Relaxed structures: Pm-3n Nb3Ge(110) on P-6m2 WC(10-10)

2 cells of Nb3Ge(110) on 9 of WC(10-10), with [1-1-1] along [1-210]; the film is strained by +1.4% and −2.0% in the plane and +0.4% along its normal. The learned potential PET-MAD placed the film on the substrate, for up to three pairs of terminations. DFT then relaxed up to 6 Å on each side of the interface, with the rest of the substrate held and the rest of the film rigid, and the same atoms of each slab alone.

The interface (45 C, 16 Ge, 48 Nb and 45 W atoms), relaxed in r2SCAN+rVV10:
154
Lattice="0 8.7147 0 -8.4986 -2.9049 0 0 0 40.32" pbc="T T F"
W -5.668 0 7.284
W -2.835 0 7.284
W -0.002 0 7.284
W -5.668 2.904 7.284
W -2.835 2.904 7.284
W -0.002 2.905 7.284
W -5.668 5.809 7.284
W -2.835 5.809 7.284
W -0.002 5.809 7.284
C -7.086 -1.453 8.01
C -4.253 -1.453 8.01
C -7.086 1.452 8.01
C -4.253 1.452 8.01
C -1.42 1.452 8.01
C -7.086 4.357 8.01
C -4.253 4.357 8.01
C -1.42 4.357 8.01
C -1.42 7.262 8.01
W -5.667 -1.452 9.715
W -5.667 1.452 9.715
W -2.834 1.452 9.715
W -0.002 1.452 9.715
W -5.667 4.357 9.715
W -2.834 4.357 9.715
W -0.002 4.357 9.715
W -2.834 7.262 9.715
W -0.002 7.262 9.715
C -7.087 0 10.571
C -4.254 0 10.571
C -1.421 0 10.571
C -7.087 2.905 10.571
C -4.254 2.905 10.571
C -1.421 2.905 10.571
C -7.087 5.81 10.571
C -4.254 5.81 10.571
C -1.421 5.81 10.571
W -5.666 0 12.245
W -2.833 0 12.245
W 0 0 12.245
W -5.666 2.905 12.245
W -2.833 2.905 12.245
W 0 2.905 12.245
W -5.666 5.81 12.245
W -2.833 5.81 12.245
W 0 5.81 12.245
C -7.082 -1.452 13.084
C -4.249 -1.452 13.084
C -7.082 1.452 13.084
C -4.249 1.452 13.084
C -1.416 1.452 13.084
C -7.082 4.357 13.084
C -4.249 4.357 13.084
C -1.416 4.357 13.084
C -1.416 7.262 13.084
W -5.666 -1.447 14.755
W -5.668 1.45 14.761
W -2.833 1.451 14.757
W 0.001 1.457 14.759
W -5.666 4.356 14.754
W -2.832 4.36 14.765
W -0.002 4.359 14.769
W -2.832 7.259 14.757
W 0 7.259 14.76
C -7.09 0.009 15.611
C -4.251 0.003 15.595
C -1.405 -0.005 15.585
C -7.086 2.894 15.597
C -4.247 2.901 15.601
C -1.419 2.913 15.596
C -7.087 5.809 15.576
C -4.248 5.807 15.6
C -1.413 5.805 15.613
W -2.842 -0.036 17.249
W -5.668 5.819 17.247
W -8.497 -2.905 17.264
W -5.66 -0.008 17.288
W -8.495 2.924 17.315
W -5.659 2.872 17.254
W -2.84 2.891 17.28
W -0.009 2.916 17.296
W -2.83 5.823 17.3
C -7.096 -1.461 17.918
C -1.424 1.456 17.906
C -7.042 4.358 17.886
C -4.247 7.261 18.015
C -1.407 7.276 17.998
C -4.323 4.356 18.131
C -7.092 1.419 18.242
C -4.211 1.432 18.187
C -1.406 4.358 18.16
Nb -2.316 1.288 19.733
Nb -6.095 4.214 19.736
Nb -2.938 4.415 19.768
Nb -7.008 -0.921 19.88
Nb -5.559 1.59 19.912
Nb -4.262 -0.985 20.039
Nb -0.084 4.643 20.005
Nb -1.603 7.129 20.074
Nb -7.945 5.63 21.472
Nb -0.744 2.489 21.557
Nb -3.671 2.712 21.707
Nb -4.841 5.442 21.65
Ge -2.124 0.266 22.426
Ge -6.392 3.211 22.399
Ge -2.019 4.81 22.424
Ge -6.321 -1.124 22.545
Nb -7.939 1.02 23.228
Nb -0.435 6.922 23.236
Nb -4.737 1.064 23.291
Nb -3.681 6.847 23.289
Nb -8.489 -1.876 24.21
Nb -4.218 3.944 24.232
Nb -2.061 2.54 24.271
Nb -6.36 5.423 24.277
Nb -5.788 -0.406 25.105
Nb -2.581 -0.407 25.104
Nb -6.83 2.498 25.104
Nb -1.539 5.404 25.105
Ge -8.433 0.319 26.019
Ge -4.185 1.772 26.017
Ge -8.435 4.677 26.017
Ge -4.183 6.128 26.019
Nb -6.832 -1.861 26.933
Nb -1.539 1.049 26.933
Nb -2.582 3.948 26.933
Nb -5.788 3.954 26.933
Nb -6.309 1.048 27.827
Nb -2.06 6.858 27.827
Nb -4.187 -0.406 27.852
Nb -8.436 2.499 27.852
Nb -3.662 2.507 28.767
Nb -0.458 2.494 28.767
Nb -7.911 5.412 28.767
Nb -4.708 5.398 28.767
Ge -6.321 -1.147 29.643
Ge -2.05 0.336 29.647
Ge -6.299 3.241 29.647
Ge -2.072 4.663 29.643
Nb -4.769 0.97 30.552
Nb -7.851 1.129 30.556
Nb -0.52 6.779 30.552
Nb -3.602 6.939 30.556
Nb -8.432 -1.857 31.462
Nb -2.058 2.503 31.49
Nb -4.183 3.953 31.462
Nb -6.307 5.407 31.49
Nb -5.851 -0.498 32.443
Nb -2.516 -0.304 32.447
Nb -6.765 2.601 32.447
Nb -1.601 5.311 32.443
Ge -8.39 0.358 33.057
Ge -4.226 1.737 33.056
Ge -8.475 4.642 33.056
Ge -4.141 6.168 33.057

The strained slab of Pm-3n Nb3Ge(110) alone (16 Ge and 48 Nb atoms), relaxed in r2SCAN+rVV10:
64
Lattice="0 8.7147 0 -8.4986 -2.9049 0 0 0 26.88" pbc="T T F"
Nb -6.753 -1.643 6.824
Nb -1.751 0.848 6.825
Nb -6.001 3.754 6.825
Nb -2.505 4.168 6.824
Nb -4.252 -0.398 7.722
Nb -6.378 1.054 7.716
Nb -0.003 5.412 7.722
Nb -2.128 6.864 7.716
Nb -0.575 2.46 8.331
Nb -3.681 2.555 8.33
Nb -4.824 5.364 8.331
Nb -7.93 5.46 8.331
Ge -6.387 -1.139 9.466
Ge -2.119 0.343 9.466
Ge -6.368 3.248 9.466
Ge -2.137 4.671 9.466
Nb -4.776 1.046 10.3
Nb -7.979 1.062 10.301
Nb -3.73 6.872 10.301
Nb -0.526 6.856 10.3
Nb -0.004 1.054 11.189
Nb -2.128 2.507 11.237
Nb -4.253 3.959 11.189
Nb -6.378 5.412 11.237
Nb -5.856 -0.398 12.118
Nb -2.649 -0.399 12.117
Nb -6.898 2.506 12.117
Nb -1.607 5.412 12.118
Ge -4.253 1.78 13.03
Ge -0.002 3.231 13.032
Ge -4.251 6.136 13.032
Ge -0.004 7.59 13.03
Nb -6.899 -1.853 13.946
Nb -1.607 1.057 13.946
Nb -5.856 3.962 13.946
Nb -2.65 3.956 13.946
Nb -6.377 1.056 14.84
Nb -2.128 6.865 14.84
Nb -4.255 -0.398 14.865
Nb -0.005 5.412 14.865
Nb -3.73 2.514 15.781
Nb -0.526 2.501 15.78
Nb -7.979 5.419 15.781
Nb -4.776 5.406 15.78
Ge -6.389 -1.139 16.656
Ge -2.118 0.344 16.66
Ge -6.367 3.248 16.66
Ge -2.14 4.671 16.656
Nb -4.837 0.978 17.566
Nb -7.919 1.137 17.569
Nb -0.588 6.787 17.566
Nb -3.669 6.947 17.569
Nb -0.001 1.056 18.475
Nb -2.126 2.51 18.503
Nb -4.251 3.96 18.475
Nb -6.375 5.415 18.503
Nb -5.919 -0.49 19.456
Nb -2.584 -0.296 19.46
Nb -6.833 2.609 19.46
Nb -1.669 5.319 19.456
Ge -8.458 0.366 20.07
Ge -4.294 1.745 20.07
Ge -4.209 6.176 20.07
Ge -0.044 7.555 20.07

The interface (45 C, 16 Ge, 48 Nb and 45 W atoms), relaxed in r2SCAN+rVV10:
154
Lattice="0 8.7147 0 -8.4986 -2.9049 0 0 0 40.32" pbc="T T F"
W -5.668 0 7.116
W -2.835 0 7.116
W -0.002 0 7.116
W -5.668 2.904 7.116
W -2.835 2.904 7.116
W -0.002 2.905 7.116
W -5.668 5.809 7.116
W -2.835 5.809 7.116
W -0.002 5.809 7.116
C -7.086 -1.453 7.842
C -4.253 -1.453 7.842
C -7.086 1.452 7.842
C -4.253 1.452 7.842
C -1.42 1.452 7.842
C -7.086 4.357 7.842
C -4.253 4.357 7.842
C -1.42 4.357 7.842
C -1.42 7.262 7.842
W -5.667 -1.452 9.547
W -5.667 1.452 9.547
W -2.834 1.452 9.547
W -0.002 1.452 9.547
W -5.667 4.357 9.547
W -2.834 4.357 9.547
W -0.002 4.357 9.547
W -2.834 7.262 9.547
W -0.002 7.262 9.547
C -7.087 0 10.403
C -4.254 0 10.403
C -1.421 0 10.403
C -7.087 2.905 10.403
C -4.254 2.905 10.403
C -1.421 2.905 10.403
C -7.087 5.81 10.403
C -4.254 5.81 10.403
C -1.421 5.81 10.403
W -5.666 0 12.077
W -2.833 0 12.077
W 0 0 12.077
W -5.666 2.905 12.077
W -2.833 2.905 12.077
W 0 2.905 12.077
W -5.666 5.81 12.077
W -2.833 5.81 12.077
W 0 5.81 12.077
C -7.082 -1.452 12.915
C -4.249 -1.452 12.915
C -7.082 1.452 12.915
C -4.249 1.452 12.915
C -1.416 1.452 12.915
C -7.082 4.357 12.915
C -4.249 4.357 12.915
C -1.416 4.357 12.915
C -1.416 7.262 12.915
W -8.492 -1.455 14.596
W -5.668 -1.453 14.611
W -8.494 1.455 14.599
W -5.671 1.451 14.6
W -2.833 1.452 14.563
W -8.497 4.357 14.6
W -5.668 4.361 14.604
W -2.832 4.367 14.573
W -2.836 7.259 14.584
C -4.261 -0.002 15.416
C -1.422 -0.001 15.394
C -4.248 2.908 15.391
C -1.402 2.91 15.386
C -4.25 5.815 15.447
C -1.422 5.811 15.428
C -7.079 -0.004 15.469
C -7.085 2.899 15.456
C -7.075 5.806 15.466
W -2.854 0.011 17.043
W -2.826 2.919 17.007
W -8.495 0.006 17.122
W -5.654 2.875 17.106
W -2.815 5.818 17.115
W -0.003 5.792 17.142
W -0.016 8.69 17.108
W -5.658 -0.013 17.163
W -5.658 5.813 17.152
C -1.451 1.448 17.695
C -4.236 1.479 17.789
C -4.224 4.297 17.789
C -1.423 4.367 17.836
C -1.425 7.276 17.759
C -4.207 -1.43 17.913
C -7.071 1.388 18.029
C -7.112 4.347 18.026
C -7.066 -1.452 18.05
Ge -0.952 1.766 19.526
Nb -3.673 2.315 19.635
Ge -4.914 4.721 19.556
Nb -7.021 2.874 19.721
Nb -1.898 7.855 19.689
Nb -7.361 5.782 19.793
Nb -0.959 4.411 19.893
Nb -4.759 -1.367 19.965
Nb -7.083 0.029 19.971
Nb -2.981 5.4 21.114
Nb -4.628 1.143 21.669
Nb -0.291 6.986 21.706
Nb -1.502 1.018 21.803
Nb -5.687 3.896 21.817
Ge -7.29 1.77 22.547
Ge -3.012 7.636 22.645
Ge -3.051 3.17 22.721
Ge -7.28 6.145 22.657
Nb -5.669 -0.359 23.427
Nb -0.344 2.502 23.507
Nb -4.634 5.447 23.486
Nb -1.391 5.418 23.466
Nb -5.192 2.498 24.432
Nb -0.896 8.322 24.43
Nb -3.036 1.038 24.453
Nb -7.297 3.956 24.462
Nb -6.769 -1.85 25.31
Nb -7.811 1.054 25.309
Nb -2.52 3.96 25.31
Nb -3.562 6.864 25.309
Ge -5.166 0.328 26.221
Ge -0.915 1.78 26.224
Ge -5.164 4.685 26.224
Ge -0.917 6.138 26.221
Nb -2.52 -0.395 27.138
Nb -6.769 2.51 27.138
Nb -3.563 2.504 27.137
Nb -7.812 5.409 27.137
Nb -7.292 -0.397 28.007
Nb -0.919 3.958 28.033
Nb -3.043 5.413 28.007
Nb -5.169 6.863 28.033
Nb -4.636 1.074 28.966
Nb -1.423 1.075 28.991
Nb -5.672 3.98 28.991
Nb -0.386 6.884 28.966
Ge -7.297 1.774 29.803
Ge -3.05 3.231 29.794
Ge -7.299 6.135 29.794
Ge -3.048 7.583 29.803
Nb -5.747 -0.464 30.721
Nb -1.498 5.346 30.721
Nb -0.342 2.565 30.902
Nb -4.591 5.47 30.902
Nb -3.082 1.044 31.611
Nb -5.175 2.503 31.608
Nb -7.331 3.949 31.611
Nb -0.925 8.313 31.608
Nb -6.779 -1.906 32.48
Nb -2.53 3.904 32.48
Nb -7.665 1.249 32.569
Nb -3.415 7.059 32.569
Ge -5.206 0.278 33.234
Ge -0.957 6.088 33.234

The strained slab of Pm-3n Nb3Ge(110) alone (16 Ge and 48 Nb atoms), relaxed in r2SCAN+rVV10:
64
Lattice="0 8.7147 0 -8.4986 -2.9049 0 0 0 28" pbc="T T F"
Ge -0.933 1.811 6.935
Ge -5.182 4.716 6.935
Nb -3.376 2.798 7.626
Nb -7.625 5.703 7.625
Nb -2.487 -0.369 7.718
Nb -6.743 2.541 7.717
Nb -5.182 -1.765 8.632
Nb -7.324 -0.352 8.616
Nb -0.932 4.046 8.632
Nb -3.075 5.458 8.615
Nb -4.595 1.175 9.329
Nb -0.345 6.985 9.329
Nb -1.484 1.042 9.473
Nb -5.731 3.946 9.474
Ge -7.291 1.833 10.403
Ge -3.049 3.274 10.379
Ge -7.298 6.179 10.379
Ge -3.041 7.642 10.403
Nb -5.677 -0.34 11.224
Nb -0.401 2.575 11.246
Nb -4.651 5.48 11.246
Nb -1.427 5.47 11.225
Nb -5.162 2.547 12.15
Nb -3.06 1.104 12.205
Nb -7.31 4.009 12.205
Nb -0.912 8.357 12.15
Nb -6.779 -1.81 13.085
Nb -7.821 1.095 13.085
Nb -2.53 4 13.085
Nb -3.572 6.905 13.085
Ge -5.176 0.369 13.997
Ge -0.925 1.82 13.999
Ge -5.174 4.725 13.999
Ge -0.927 6.178 13.997
Nb -2.53 -0.355 14.913
Nb -3.573 2.545 14.913
Nb -6.779 2.55 14.913
Nb -7.822 5.45 14.913
Nb -7.302 -0.356 15.783
Nb -0.929 3.998 15.809
Nb -3.053 5.454 15.783
Nb -5.179 6.903 15.809
Nb -4.645 1.114 16.742
Nb -0.396 6.924 16.742
Nb -1.433 1.116 16.767
Nb -5.682 4.021 16.767
Ge -7.307 1.814 17.579
Ge -3.06 3.271 17.57
Ge -7.309 6.176 17.57
Ge -3.058 7.624 17.579
Nb -5.757 -0.424 18.497
Nb -1.508 5.386 18.497
Nb -0.352 2.606 18.678
Nb -4.601 5.511 18.678
Nb -3.092 1.085 19.387
Nb -5.185 2.543 19.384
Nb -7.341 3.99 19.387
Nb -0.935 8.353 19.384
Nb -6.789 -1.866 20.256
Nb -7.675 1.29 20.344
Nb -2.54 3.944 20.256
Nb -3.425 7.099 20.344
Ge -5.216 0.319 21.01
Ge -0.967 6.129 21.01
